Relaxed structures from a DFT study of the CsCl-type RhAl(110) / 8 Cl atoms per nm² / CsCl-type RhAl(110) junction

They can include metastable forms and reference structures, such as a clean host or a free molecule. Learned potentials proposed many of the starting structures, and made any amorphous part.

The stack (Al50Cl5Rh50), relaxed in r2SCAN under constraints:
105
Lattice="7.2959 0 0 2.432 8.5983 0 0 0 37" pbc="T T F"
Rh 3.648 0 6.5
Al 6.08 0.86 6.5
Rh 1.216 1.72 6.5
Al 3.648 2.579 6.5
Rh 6.08 3.439 6.5
Al 1.216 4.299 6.5
Rh 3.648 5.159 6.5
Al 6.08 6.019 6.5
Rh 8.512 6.879 6.5
Al 3.648 7.738 6.5
Rh 0 0 8.606
Al 2.432 0.86 8.606
Rh 4.864 1.72 8.606
Al 7.296 2.579 8.606
Rh 2.432 3.439 8.606
Al 4.864 4.299 8.606
Rh 7.296 5.159 8.606
Al 2.432 6.019 8.606
Rh 4.864 6.879 8.606
Al 7.296 7.738 8.606
Rh 3.648 0.002 10.701
Al 6.078 0.856 10.705
Rh 1.212 1.717 10.713
Al 3.647 2.576 10.705
Rh 6.079 3.436 10.704
Al 1.215 4.294 10.701
Rh 3.646 5.154 10.705
Al 6.076 6.017 10.701
Rh 8.51 6.876 10.709
Al 3.644 7.735 10.701
Al 2.422 0.855 12.826
Rh 4.869 1.72 12.789
Al 7.285 2.572 12.844
Rh 2.422 3.428 12.794
Al 4.864 4.294 12.825
Rh 7.293 5.148 12.776
Al 2.429 6.014 12.828
Rh 4.862 6.882 12.774
Al 7.299 7.729 12.827
Rh 9.717 8.586 12.791
Rh 1.145 1.623 14.848
Rh 3.61 5.101 14.806
Rh 6.042 8.54 14.798
Al 3.627 2.554 14.928
Rh 6.062 3.431 14.862
Al 8.495 4.256 14.945
Al 6.055 5.997 14.914
Rh 8.49 6.821 14.86
Al 6.056 0.819 14.981
Al 3.626 7.708 14.978
Cl 4.411 0.727 17.037
Cl 1.921 2.866 16.991
Cl 4.425 6.289 17.018
Cl 5.997 3.432 17.444
Cl 8.445 6.56 17.459
Al 1.868 0.068 19.548
Al 6.739 1.774 19.51
Al 4.312 3.48 19.523
Al 1.874 5.224 19.505
Rh 4.295 0.869 19.589
Rh 1.878 2.654 19.574
Rh 4.305 6.068 19.597
Al 6.739 6.919 19.552
Rh 9.216 7.855 19.611
Rh 6.76 4.386 19.662
Al 5.507 0.034 21.621
Al 3.08 1.754 21.606
Al 7.948 3.471 21.627
Al 5.504 5.193 21.634
Al 3.079 6.913 21.619
Rh 0.647 0.902 21.676
Rh 5.501 2.599 21.669
Rh 3.08 4.335 21.67
Rh 7.948 6.054 21.673
Rh 5.506 7.773 21.687
Rh 1.861 2.611 23.743
Rh 4.291 6.049 23.749
Rh 9.157 7.772 23.745
Al 1.86 0.034 23.76
Rh 4.291 0.89 23.752
Al 6.721 1.753 23.76
Al 4.292 3.469 23.754
Rh 6.723 4.329 23.751
Al 1.862 5.191 23.758
Al 6.727 6.909 23.76
Al 5.507 0.029 25.851
Rh 0.643 0.889 25.851
Al 3.075 1.749 25.851
Rh 5.507 2.609 25.851
Al 7.939 3.469 25.851
Rh 3.075 4.328 25.851
Al 5.507 5.188 25.851
Rh 7.939 6.048 25.851
Al 3.075 6.908 25.851
Rh 5.507 7.768 25.851
Al 1.859 0.029 27.957
Rh 4.291 0.889 27.957
Al 6.723 1.749 27.957
Rh 1.859 2.609 27.957
Al 4.291 3.469 27.957
Rh 6.723 4.328 27.957
Al 1.859 5.188 27.957
Rh 4.291 6.048 27.957
Al 6.723 6.908 27.957
Rh 9.155 7.768 27.957

The stack (Al50Cl5Rh50), relaxed in r2SCAN under constraints:
105
Lattice="7.2959 0 0 2.432 8.5983 0 0 0 37" pbc="T T F"
Rh 3.648 0 6.5
Al 6.08 0.86 6.5
Rh 1.216 1.72 6.5
Al 3.648 2.579 6.5
Rh 6.08 3.439 6.5
Al 1.216 4.299 6.5
Rh 3.648 5.159 6.5
Al 6.08 6.019 6.5
Rh 8.512 6.879 6.5
Al 3.648 7.738 6.5
Rh 0 0 8.606
Al 2.432 0.86 8.606
Rh 4.864 1.72 8.606
Al 7.296 2.579 8.606
Rh 2.432 3.439 8.606
Al 4.864 4.299 8.606
Rh 7.296 5.159 8.606
Al 2.432 6.019 8.606
Rh 4.864 6.879 8.606
Al 7.296 7.738 8.606
Al 6.078 0.852 10.703
Rh 1.212 1.714 10.706
Al 3.64 2.578 10.7
Rh 6.08 3.44 10.697
Al 8.51 4.299 10.711
Rh 3.646 5.16 10.708
Al 6.08 6.019 10.713
Rh 8.513 6.876 10.708
Al 3.65 7.73 10.706
Rh 6.076 8.595 10.704
Al 2.42 0.853 12.835
Rh 4.853 1.713 12.764
Al 7.292 2.578 12.814
Rh 2.421 3.427 12.788
Al 4.86 4.301 12.8
Rh 7.304 5.167 12.797
Rh 4.864 6.879 12.798
Al 7.295 7.73 12.837
Rh 2.43 8.575 12.783
Al 2.429 6.013 12.857
Rh 1.137 1.67 14.821
Rh 6.032 3.408 14.765
Rh 3.64 5.092 14.81
Rh 6.034 8.554 14.822
Al 6.059 0.841 14.878
Al 3.631 2.538 14.945
Rh 8.482 6.865 14.898
Al 1.23 4.295 14.981
Al 6.073 6.017 14.972
Al 3.616 7.705 15.035
Cl 5.414 4.815 16.987
Cl 4.099 1.401 17.064
Cl 1.141 3.063 17.057
Cl 8.122 6.916 17.423
Cl 4 7.802 17.536
Al 1.133 0.54 19.543
Al 8.406 5.668 19.487
Rh 3.589 1.389 19.641
Al 6.003 2.241 19.613
Rh 1.124 3.102 19.607
Al 3.541 3.97 19.614
Rh 5.958 4.824 19.642
Rh 3.512 6.495 19.718
Al 5.992 7.402 19.662
Rh 8.456 8.295 19.708
Al 4.774 0.533 21.686
Rh 7.217 1.395 21.735
Al 2.347 2.25 21.657
Rh 4.775 3.107 21.745
Al 7.202 3.969 21.652
Rh 2.328 4.821 21.732
Al 4.778 5.68 21.689
Rh 7.208 6.529 21.725
Al 2.34 7.406 21.695
Rh 4.776 8.286 21.726
Al 1.13 0.531 23.819
Rh 3.56 1.389 23.81
Al 5.994 2.249 23.816
Rh 1.126 3.108 23.798
Al 3.553 3.968 23.814
Rh 5.99 4.827 23.808
Al 8.419 5.684 23.818
Rh 3.558 6.548 23.804
Al 5.992 7.407 23.807
Rh 8.423 8.266 23.804
Al 4.775 0.529 25.908
Rh 7.207 1.388 25.908
Al 2.343 2.248 25.908
Rh 4.775 3.108 25.908
Al 7.207 3.968 25.908
Rh 2.343 4.828 25.908
Al 4.775 5.688 25.908
Rh 7.207 6.547 25.908
Al 2.343 7.407 25.908
Rh 4.775 8.267 25.908
Al 1.127 0.529 28.014
Rh 3.559 1.388 28.014
Al 5.991 2.248 28.014
Rh 1.127 3.108 28.014
Al 3.559 3.968 28.014
Rh 5.991 4.828 28.014
Al 8.423 5.688 28.014
Rh 3.559 6.547 28.014
Al 5.991 7.407 28.014
Rh 8.423 8.267 28.014

The stack (Al50Cl5Rh50), relaxed in r2SCAN under constraints:
105
Lattice="7.2959 0 0 2.432 8.5983 0 0 0 37" pbc="T T F"
Rh 3.648 0 6.5
Al 6.08 0.86 6.5
Rh 1.216 1.72 6.5
Al 3.648 2.579 6.5
Rh 6.08 3.439 6.5
Al 1.216 4.299 6.5
Rh 3.648 5.159 6.5
Al 6.08 6.019 6.5
Rh 8.512 6.879 6.5
Al 3.648 7.738 6.5
Rh 0 0 8.606
Al 2.432 0.86 8.606
Rh 4.864 1.72 8.606
Al 7.296 2.579 8.606
Rh 2.432 3.439 8.606
Al 4.864 4.299 8.606
Rh 7.296 5.159 8.606
Al 2.432 6.019 8.606
Rh 4.864 6.879 8.606
Al 7.296 7.738 8.606
Rh 3.648 0 10.707
Al 6.08 0.854 10.713
Rh 1.213 1.716 10.707
Al 3.653 2.571 10.698
Rh 6.08 3.437 10.702
Al 1.216 4.302 10.697
Rh 3.648 5.161 10.7
Al 6.079 6.028 10.702
Rh 8.516 6.883 10.706
Al 3.645 7.741 10.717
Al 2.424 0.858 12.837
Rh 4.858 1.705 12.784
Al 7.285 2.571 12.818
Rh 2.434 3.434 12.756
Al 4.868 4.303 12.793
Rh 7.306 5.18 12.772
Al 2.436 6.025 12.841
Rh 4.873 6.888 12.797
Rh 9.72 8.588 12.817
Al 7.307 7.749 12.858
Rh 1.203 1.771 14.812
Rh 6.041 3.436 14.765
Rh 3.66 5.104 14.794
Rh 3.649 0.053 14.861
Al 1.244 4.304 14.866
Al 6.136 6.06 14.905
Rh 8.539 6.877 14.904
Al 3.622 2.568 14.96
Al 3.647 7.724 14.983
Al 6.046 0.86 15.061
Cl 5.394 5.016 16.844
Cl 4.844 8.182 17.09
Cl 6.953 1.578 17.176
Cl 8.529 6.648 17.463
Cl 3.051 2.913 17.695
Al 2.337 7.169 19.571
Rh 7.142 1.155 19.716
Al 2.271 1.966 19.672
Al 7.161 3.727 19.74
Al 4.78 5.462 19.656
Rh 4.757 8.022 19.695
Al 4.743 0.288 19.758
Rh 4.739 2.913 19.822
Rh 2.352 4.594 19.835
Rh 7.194 6.261 19.769
Al 1.093 0.278 21.742
Rh 3.51 1.135 21.832
Al 5.963 2.003 21.781
Rh 1.094 2.845 21.834
Al 3.527 3.725 21.811
Rh 5.965 4.595 21.847
Al 8.406 5.451 21.787
Rh 3.542 6.323 21.82
Al 5.964 7.165 21.758
Rh 8.411 8.026 21.819
Al 4.748 0.282 23.904
Rh 7.178 1.142 23.906
Al 2.31 2.001 23.919
Rh 4.748 2.865 23.906
Al 7.181 3.723 23.913
Rh 2.316 4.587 23.906
Al 4.744 5.454 23.912
Rh 7.181 6.307 23.901
Al 2.321 7.165 23.91
Rh 4.746 8.023 23.902
Al 1.099 0.285 26.006
Rh 3.531 1.145 26.006
Al 5.963 2.005 26.006
Rh 1.099 2.865 26.006
Al 3.531 3.725 26.006
Rh 5.963 4.584 26.006
Al 8.395 5.444 26.006
Rh 3.531 6.304 26.006
Al 5.963 7.164 26.006
Rh 8.395 8.024 26.006
Al 4.747 0.285 28.112
Rh 7.179 1.145 28.112
Al 2.315 2.005 28.112
Rh 4.747 2.865 28.112
Al 7.179 3.725 28.112
Rh 2.315 4.584 28.112
Al 4.747 5.444 28.112
Rh 7.179 6.304 28.112
Al 2.315 7.164 28.112
Rh 4.747 8.024 28.112

The stack (Al50Cl5Rh50), relaxed in r2SCAN under constraints:
105
Lattice="7.2959 0 0 2.432 8.5983 0 0 0 37" pbc="T T F"
Rh 3.648 0 6.5
Al 6.08 0.86 6.5
Rh 1.216 1.72 6.5
Al 3.648 2.579 6.5
Rh 6.08 3.439 6.5
Al 1.216 4.299 6.5
Rh 3.648 5.159 6.5
Al 6.08 6.019 6.5
Rh 8.512 6.879 6.5
Al 3.648 7.738 6.5
Rh 0 0 8.606
Al 2.432 0.86 8.606
Rh 4.864 1.72 8.606
Al 7.296 2.579 8.606
Rh 2.432 3.439 8.606
Al 4.864 4.299 8.606
Rh 7.296 5.159 8.606
Al 2.432 6.019 8.606
Rh 4.864 6.879 8.606
Al 7.296 7.738 8.606
Rh 3.651 0.002 10.715
Al 6.081 0.861 10.703
Rh 1.217 1.72 10.706
Al 3.652 2.583 10.699
Rh 6.081 3.441 10.708
Al 1.221 4.301 10.697
Rh 3.651 5.163 10.712
Al 6.082 6.023 10.696
Rh 8.513 6.88 10.705
Al 3.647 7.743 10.697
Al 2.442 0.862 12.83
Rh 4.871 1.726 12.788
Al 7.293 2.584 12.824
Rh 2.441 3.445 12.783
Al 4.869 4.305 12.839
Rh 7.297 5.165 12.771
Al 2.432 6.023 12.836
Rh 4.87 6.892 12.781
Rh 9.723 8.589 12.789
Al 7.302 7.744 12.851
Rh 1.255 1.779 14.797
Rh 3.71 5.246 14.847
Rh 3.668 0.046 14.883
Al 6.105 0.872 14.938
Al 3.664 2.617 14.949
Rh 6.094 3.459 14.859
Al 1.234 4.311 14.906
Al 6.091 6.059 14.909
Rh 8.518 6.858 14.87
Al 3.668 7.764 14.941
Cl 0.485 0.846 17.012
Cl 2.936 3.964 16.997
Cl 6.214 3.704 17.441
Cl 8.649 6.738 17.422
Cl 3.715 0.273 17.466
Al 2.984 1.685 19.515
Al 7.84 3.426 19.54
Al 5.411 5.137 19.48
Al 2.976 6.846 19.468
Al 7.843 8.583 19.528
Rh 0.552 0.862 19.594
Rh 5.395 2.53 19.648
Rh 2.98 4.25 19.597
Rh 5.362 7.65 19.605
Rh 7.828 5.969 19.657
Al 1.775 0.002 21.612
Al 6.65 1.724 21.63
Al 4.216 3.445 21.628
Al 1.789 5.16 21.629
Al 6.64 6.884 21.629
Rh 4.209 0.859 21.662
Rh 1.782 2.577 21.68
Rh 6.648 4.312 21.682
Rh 4.206 6.017 21.664
Rh 9.087 7.749 21.665
Rh 3 4.307 23.746
Rh 5.431 7.745 23.742
Al 5.433 0.006 23.75
Rh 0.57 0.867 23.751
Al 3 1.724 23.755
Rh 5.432 2.585 23.751
Al 7.862 3.447 23.755
Al 5.43 5.166 23.754
Rh 7.866 6.031 23.754
Al 3 6.885 23.751
Al 1.787 0.011 25.849
Rh 4.219 0.87 25.849
Al 6.651 1.73 25.849
Rh 1.787 2.59 25.849
Al 4.219 3.45 25.849
Rh 6.651 4.31 25.849
Al 1.787 5.169 25.849
Rh 4.219 6.029 25.849
Al 6.651 6.889 25.849
Rh 9.083 7.749 25.849
Al 5.435 0.011 27.956
Rh 0.571 0.87 27.956
Al 3.003 1.73 27.956
Rh 5.435 2.59 27.956
Al 7.867 3.45 27.956
Rh 3.003 4.31 27.956
Al 5.435 5.169 27.956
Rh 7.867 6.029 27.956
Al 3.003 6.889 27.956
Rh 5.435 7.749 27.956

The stack (Al51Cl5Rh51), relaxed in r2SCAN under constraints:
107
Lattice="7.2959 0 0 2.432 8.5983 0 0 0 37" pbc="T T F"
Rh 3.648 0 6.5
Al 6.08 0.86 6.5
Rh 1.216 1.72 6.5
Al 3.648 2.579 6.5
Rh 6.08 3.439 6.5
Al 1.216 4.299 6.5
Rh 3.648 5.159 6.5
Al 6.08 6.019 6.5
Rh 8.512 6.879 6.5
Al 3.648 7.738 6.5
Rh 0 0 8.606
Al 2.432 0.86 8.606
Rh 4.864 1.72 8.606
Al 7.296 2.579 8.606
Rh 2.432 3.439 8.606
Al 4.864 4.299 8.606
Rh 7.296 5.159 8.606
Al 2.432 6.019 8.606
Rh 4.864 6.879 8.606
Al 7.296 7.738 8.606
Rh 3.648 0.002 10.711
Al 6.083 0.864 10.706
Rh 1.217 1.718 10.708
Al 3.654 2.578 10.697
Rh 6.079 3.439 10.712
Al 1.215 4.297 10.695
Rh 3.644 5.157 10.7
Al 6.074 6.021 10.698
Rh 8.515 6.883 10.705
Al 3.646 7.741 10.702
Rh 0.015 0.017 12.798
Al 2.425 0.867 12.844
Rh 4.872 1.733 12.787
Rh 2.426 3.42 12.771
Al 4.86 4.302 12.841
Rh 7.297 5.165 12.763
Al 2.445 6.016 12.828
Rh 4.852 6.877 12.791
Al 7.301 7.746 12.814
Al 7.297 2.578 12.854
Rh 3.721 0.087 14.794
Rh 8.503 6.87 14.814
Rh 6.08 3.452 14.864
Al 1.227 4.302 14.859
Rh 3.623 5.128 14.853
Al 6.07 6.031 14.888
Al 6.117 0.89 14.977
Rh 1.216 1.747 14.983
Al 3.641 2.583 14.978
Al 3.648 7.771 14.967
Cl 5.372 7.347 16.794
Cl 6.773 4.085 17.346
Cl 8.556 7.2 17.256
Al 1.146 2.451 17.409
Cl 3.379 4.764 17.431
Cl 4.46 1.6 17.812
Rh 0.419 0.225 17.885
Al 6.559 1.219 19.747
Al 4.123 2.919 19.727
Rh 1.677 2.083 19.838
Al 1.728 4.615 19.806
Al 6.543 6.373 19.842
Al 4.152 8.065 19.752
Rh 4.074 0.285 19.925
Rh 6.582 3.831 19.863
Rh 4.131 5.492 19.855
Rh 8.97 7.191 19.856
Rh 0.484 0.333 21.943
Al 2.914 1.198 21.897
Rh 5.358 2.073 21.901
Al 7.768 2.915 21.882
Rh 2.911 3.757 21.926
Al 5.343 4.635 21.881
Rh 7.79 5.501 21.945
Al 2.911 6.357 21.871
Rh 5.333 7.212 21.945
Al 7.792 8.078 21.888
Rh 4.132 0.339 24.006
Al 6.561 1.2 24.007
Rh 1.701 2.059 24.014
Al 4.139 2.916 24.009
Rh 6.566 3.78 24.014
Al 1.704 4.635 24.016
Rh 4.13 5.495 24.003
Al 6.563 6.356 24.018
Rh 8.992 7.214 24.019
Al 4.124 8.077 24.022
Rh 0.483 0.338 26.11
Al 2.915 1.198 26.11
Rh 5.347 2.058 26.11
Al 7.779 2.918 26.11
Rh 2.915 3.778 26.11
Al 5.347 4.637 26.11
Rh 7.779 5.497 26.11
Al 2.915 6.357 26.11
Rh 5.347 7.217 26.11
Al 7.779 8.077 26.11
Rh 4.131 0.338 28.216
Al 6.563 1.198 28.216
Rh 1.699 2.058 28.216
Al 4.131 2.918 28.216
Rh 6.563 3.778 28.216
Al 1.699 4.637 28.216
Rh 4.131 5.497 28.216
Al 6.563 6.357 28.216
Rh 8.995 7.217 28.216
Al 4.131 8.077 28.216

The stack (Al51Cl5Rh51), relaxed in r2SCAN under constraints:
107
Lattice="7.2959 0 0 2.432 8.5983 0 0 0 37" pbc="T T F"
Rh 3.648 0 6.5
Al 6.08 0.86 6.5
Rh 1.216 1.72 6.5
Al 3.648 2.579 6.5
Rh 6.08 3.439 6.5
Al 1.216 4.299 6.5
Rh 3.648 5.159 6.5
Al 6.08 6.019 6.5
Rh 8.512 6.879 6.5
Al 3.648 7.738 6.5
Rh 0 0 8.606
Al 2.432 0.86 8.606
Rh 4.864 1.72 8.606
Al 7.296 2.579 8.606
Rh 2.432 3.439 8.606
Al 4.864 4.299 8.606
Rh 7.296 5.159 8.606
Al 2.432 6.019 8.606
Rh 4.864 6.879 8.606
Al 7.296 7.738 8.606
Rh 3.649 0.002 10.716
Al 6.081 0.859 10.708
Rh 1.213 1.714 10.713
Al 3.656 2.571 10.698
Rh 6.081 3.435 10.71
Al 1.217 4.297 10.685
Rh 3.647 5.16 10.702
Al 6.076 6.024 10.695
Rh 8.512 6.886 10.713
Al 3.64 7.745 10.701
Al 2.431 0.857 12.844
Rh 4.875 1.72 12.804
Al 7.299 2.572 12.843
Rh 2.44 3.444 12.759
Al 4.862 4.296 12.825
Rh 7.302 5.162 12.76
Al 2.43 6.025 12.832
Rh 4.837 6.872 12.779
Rh 9.72 8.596 12.819
Al 7.301 7.741 12.853
Rh 3.651 0.006 14.839
Rh 6.095 3.48 14.848
Al 6.056 6.031 14.829
Rh 1.22 1.722 14.867
Al 3.65 2.59 14.907
Al 1.246 4.272 14.867
Rh 3.65 5.115 14.913
Rh 8.527 6.821 14.893
Al 6.094 0.863 15.03
Al 3.643 7.74 14.967
Cl 5.75 0.805 17.34
Cl 1.702 2.297 17.344
Cl 6.143 3.93 17.343
Al 3.974 4.626 17.344
Cl 8.273 6.14 17.342
Rh 3.126 6.872 17.343
Cl 5.353 7.807 17.349
Al 6.08 0.857 19.654
Al 3.631 7.735 19.722
Rh 3.638 0.001 19.847
Rh 1.207 1.716 19.821
Al 3.637 2.585 19.776
Rh 6.083 3.473 19.838
Al 1.234 4.266 19.82
Rh 3.639 5.11 19.774
Rh 8.514 6.814 19.793
Al 6.044 6.025 19.858
Al 2.418 0.851 21.843
Al 7.286 2.566 21.843
Al 7.288 7.735 21.833
Rh 4.862 1.713 21.882
Rh 2.427 3.439 21.927
Al 4.849 4.29 21.861
Rh 7.289 5.156 21.926
Al 2.417 6.019 21.854
Rh 4.825 6.866 21.908
Rh 9.706 8.59 21.867
Al 6.067 0.853 23.979
Rh 1.2 1.708 23.973
Al 3.643 2.566 23.988
Rh 6.068 3.429 23.976
Al 8.5 4.291 24.001
Rh 3.634 5.154 23.985
Al 6.063 6.018 23.992
Rh 8.499 6.88 23.974
Al 3.627 7.739 23.986
Rh 6.068 8.595 23.97
Al 2.419 0.854 26.081
Rh 4.851 1.714 26.081
Al 7.283 2.574 26.081
Rh 2.419 3.434 26.081
Al 4.851 4.294 26.081
Rh 7.283 5.153 26.081
Al 2.419 6.013 26.081
Rh 4.851 6.873 26.081
Al 7.283 7.733 26.081
Rh 9.715 8.593 26.081
Al 6.067 0.854 28.187
Rh 1.203 1.714 28.187
Al 3.635 2.574 28.187
Rh 6.067 3.434 28.187
Al 8.499 4.294 28.187
Rh 3.635 5.153 28.187
Al 6.067 6.013 28.187
Rh 8.499 6.873 28.187
Al 3.635 7.733 28.187
Rh 6.067 8.593 28.187

The stack (Al50Cl5Rh50), relaxed in r2SCAN under constraints:
105
Lattice="7.2959 0 0 2.432 8.5983 0 0 0 37" pbc="T T F"
Rh 3.648 0 6.5
Al 6.08 0.86 6.5
Rh 1.216 1.72 6.5
Al 3.648 2.579 6.5
Rh 6.08 3.439 6.5
Al 1.216 4.299 6.5
Rh 3.648 5.159 6.5
Al 6.08 6.019 6.5
Rh 8.512 6.879 6.5
Al 3.648 7.738 6.5
Rh 0 0 8.606
Al 2.432 0.86 8.606
Rh 4.864 1.72 8.606
Al 7.296 2.579 8.606
Rh 2.432 3.439 8.606
Al 4.864 4.299 8.606
Rh 7.296 5.159 8.606
Al 2.432 6.019 8.606
Rh 4.864 6.879 8.606
Al 7.296 7.738 8.606
Rh 3.648 0.001 10.703
Al 6.075 0.864 10.702
Rh 1.218 1.724 10.706
Al 3.654 2.581 10.709
Rh 6.081 3.44 10.713
Al 1.221 4.302 10.699
Rh 3.65 5.159 10.701
Al 6.083 6.019 10.698
Rh 8.51 6.878 10.71
Al 3.645 7.742 10.696
Rh 7.298 0.023 12.775
Al 2.446 0.86 12.826
Rh 4.867 1.716 12.813
Al 7.297 2.59 12.833
Rh 2.436 3.442 12.782
Al 4.86 4.301 12.841
Rh 7.307 5.165 12.781
Al 2.431 6.023 12.839
Rh 4.855 6.874 12.76
Al 7.297 7.745 12.839
Rh 6.144 3.52 14.832
Rh 6.065 8.579 14.838
Rh 1.25 1.734 14.892
Rh 3.674 5.215 14.861
Al 6.092 6.024 14.914
Rh 8.493 6.871 14.858
Al 3.638 7.772 14.882
Al 6.119 0.875 14.994
Al 3.634 2.588 14.951
Al 1.239 4.298 14.974
Cl 5.257 2.337 16.855
Cl 8.906 7.696 17.194
Al 1.435 1.418 17.311
Cl 3.212 4.802 17.283
Cl 5.481 8.168 17.378
Cl 6.88 5.138 18.177
Rh 3.556 0.216 19.725
Al 5.966 1.027 19.674
Rh 1.085 1.806 19.698
Al 3.471 2.679 19.69
Al 8.419 4.356 19.668
Rh 3.444 5.232 19.72
Rh 8.403 7.094 19.703
Al 3.514 7.836 19.737
Rh 5.877 3.516 19.768
Al 4.712 4.449 21.728
Al 2.262 6.13 21.721
Al 7.11 7.829 21.702
Rh 7.127 0.125 21.819
Al 2.291 0.952 21.757
Rh 4.71 1.844 21.818
Al 7.129 2.709 21.756
Rh 2.269 3.534 21.826
Rh 7.155 5.277 21.797
Rh 4.696 6.986 21.809
Rh 3.497 0.118 23.882
Al 5.917 0.974 23.885
Rh 1.052 1.828 23.88
Al 3.488 2.696 23.885
Rh 5.912 3.556 23.884
Al 8.336 4.426 23.863
Rh 3.478 5.268 23.888
Al 5.922 6.133 23.865
Rh 8.353 7 23.882
Al 3.497 7.84 23.864
Rh 7.133 0.114 25.974
Al 2.269 0.974 25.974
Rh 4.701 1.834 25.974
Al 7.133 2.694 25.974
Rh 2.269 3.553 25.974
Al 4.701 4.413 25.974
Rh 7.133 5.273 25.974
Al 2.269 6.133 25.974
Rh 4.701 6.993 25.974
Al 7.133 7.853 25.974
Rh 3.485 0.114 28.08
Al 5.917 0.974 28.08
Rh 1.053 1.834 28.08
Al 3.485 2.694 28.08
Rh 5.917 3.553 28.08
Al 8.349 4.413 28.08
Rh 3.485 5.273 28.08
Al 5.917 6.133 28.08
Rh 8.349 6.993 28.08
Al 3.485 7.853 28.08

The stack (Al51Cl5Rh51), relaxed in r2SCAN under constraints:
107
Lattice="7.2959 0 0 2.432 8.5983 0 0 0 37" pbc="T T F"
Rh 3.648 0 6.5
Al 6.08 0.86 6.5
Rh 1.216 1.72 6.5
Al 3.648 2.579 6.5
Rh 6.08 3.439 6.5
Al 1.216 4.299 6.5
Rh 3.648 5.159 6.5
Al 6.08 6.019 6.5
Rh 8.512 6.879 6.5
Al 3.648 7.738 6.5
Rh 0 0 8.606
Al 2.432 0.86 8.606
Rh 4.864 1.72 8.606
Al 7.296 2.579 8.606
Rh 2.432 3.439 8.606
Al 4.864 4.299 8.606
Rh 7.296 5.159 8.606
Al 2.432 6.019 8.606
Rh 4.864 6.879 8.606
Al 7.296 7.738 8.606
Al 6.077 0.863 10.692
Rh 1.216 1.719 10.711
Al 3.643 2.581 10.692
Rh 6.083 3.445 10.715
Al 8.511 4.302 10.705
Rh 3.643 5.154 10.71
Al 6.084 6.017 10.695
Rh 8.514 6.881 10.711
Al 3.652 7.733 10.697
Rh 6.079 8.597 10.706
Rh 7.295 0.002 12.774
Al 2.433 0.853 12.847
Rh 4.844 1.709 12.766
Al 7.298 2.586 12.828
Rh 2.426 3.429 12.789
Al 4.858 4.305 12.828
Rh 7.31 5.185 12.798
Al 2.432 6.021 12.849
Rh 4.882 6.875 12.774
Al 7.297 7.734 12.846
Rh 6.092 3.458 14.793
Rh 3.634 5.162 14.837
Rh 3.652 0.012 14.924
Al 6.06 0.882 14.857
Rh 1.206 1.708 14.881
Al 3.643 2.572 14.927
Al 8.512 4.309 14.942
Rh 8.513 6.914 14.912
Al 3.677 7.731 14.853
Al 6.09 6.033 14.993
Cl 4.389 2.781 17.266
Al 3.409 0.661 17.442
Cl 1.271 1.465 17.396
Rh 6.602 6.959 17.415
Cl 8.792 7.605 17.404
Cl 4.365 6.04 17.505
Cl 7.431 4.454 17.805
Rh 3.805 0.232 19.927
Al 3.845 2.796 19.857
Al 1.426 4.542 19.858
Al 6.251 6.277 19.936
Rh 8.697 7.169 19.947
Al 6.223 1.108 19.961
Rh 1.4 1.929 19.994
Rh 6.271 3.622 20.037
Rh 3.818 5.377 19.97
Al 3.843 7.967 19.997
Al 2.627 1.102 22.001
Al 7.503 2.829 22.017
Rh 2.629 3.683 22.039
Al 5.056 4.544 21.999
Rh 7.509 5.422 22.036
Al 2.621 6.262 21.988
Al 7.489 7.978 22.007
Rh 0.184 0.242 22.08
Rh 5.047 1.961 22.067
Rh 5.06 7.115 22.08
Rh 3.844 0.248 24.133
Al 6.271 1.109 24.15
Rh 1.413 1.968 24.131
Al 3.838 2.829 24.142
Rh 6.277 3.689 24.129
Al 1.413 4.546 24.133
Rh 3.839 5.397 24.132
Al 6.282 6.258 24.144
Rh 8.708 7.123 24.139
Al 3.842 7.981 24.15
Rh 0.196 0.247 26.235
Al 2.628 1.107 26.235
Rh 5.06 1.967 26.235
Al 7.492 2.826 26.235
Rh 2.628 3.686 26.235
Al 5.06 4.546 26.235
Rh 7.492 5.406 26.235
Al 2.628 6.266 26.235
Rh 5.06 7.126 26.235
Al 7.492 7.985 26.235
Rh 3.844 0.247 28.341
Al 6.276 1.107 28.341
Rh 1.412 1.967 28.341
Al 3.844 2.826 28.341
Rh 6.276 3.686 28.341
Al 1.412 4.546 28.341
Rh 3.844 5.406 28.341
Al 6.276 6.266 28.341
Rh 8.708 7.126 28.341
Al 3.844 7.985 28.341
